Relaxed structures: Nb4WSi3

Films of Nb4WSi3 were cut with (100) or (101) faces. Each has the bulk's composition, and bare surfaces. Indices refer to the conventional cell of the ordered crystal (I4/mcm). The in-plane lattice was held at the bulk's, and all atoms relaxed.

The (100) surface of Nb4WSi3 (I4/mcm), 9.9 Å film, relaxed in r2SCAN:
32
Lattice="5.0554 0 0 0 9.9474 0 0 0 22.3213" pbc="T T F"
Nb 0 4.144 6.633
Nb 2.528 5.803 6.633
Si 0 1.634 7.126
Si 2.528 8.314 7.126
Nb 2.528 2.701 7.836
Nb 0 7.246 7.836
W 1.264 0 8.686
W 3.792 0 8.686
Si 1.264 4.974 8.665
Si 3.792 4.974 8.665
Nb 0 2.823 9.499
Nb 2.528 7.125 9.499
Si 2.528 1.624 10.249
Si 0 8.324 10.249
Nb 2.528 4.205 10.861
Nb 0 5.742 10.861
Nb 0 0.769 11.46
Nb 2.528 9.179 11.46
Si 0 3.35 12.073
Si 2.528 6.597 12.073
Nb 2.528 2.151 12.823
Nb 0 7.796 12.823
W 1.264 4.974 13.635
W 3.792 4.974 13.635
Si 1.264 0 13.656
Si 3.792 0 13.656
Nb 0 2.272 14.486
Nb 2.528 7.675 14.486
Si 2.528 3.34 15.195
Si 0 6.607 15.195
Nb 2.528 0.829 15.688
Nb 0 9.118 15.688

The (100) surface of Nb4WSi3 (I4/mcm), 9.9 Å film, relaxed in PBEsol:
32
Lattice="5.0326 0 0 0 9.8907 0 0 0 22.3213" pbc="T T F"
Nb 0 4.137 6.66
Nb 2.516 5.753 6.66
Si 0 1.634 7.139
Si 2.516 8.256 7.139
Nb 2.516 2.684 7.849
Nb 0 7.207 7.849
W 1.258 0 8.699
W 3.774 0 8.699
Si 1.258 4.945 8.688
Si 3.774 4.945 8.688
Nb 0 2.799 9.506
Nb 2.516 7.092 9.506
Si 2.516 1.624 10.257
Si 0 8.267 10.257
Nb 2.516 4.183 10.873
Nb 0 5.708 10.873
Nb 0 0.763 11.448
Nb 2.516 9.128 11.448
Si 0 3.322 12.065
Si 2.516 6.569 12.065
Nb 2.516 2.146 12.816
Nb 0 7.744 12.816
Si 1.258 0 13.633
Si 3.774 0 13.633
W 1.258 4.945 13.623
W 3.774 4.945 13.623
Nb 0 2.262 14.472
Nb 2.516 7.629 14.472
Si 2.516 3.311 15.183
Si 0 6.58 15.183
Nb 2.516 0.808 15.662
Nb 0 9.083 15.662
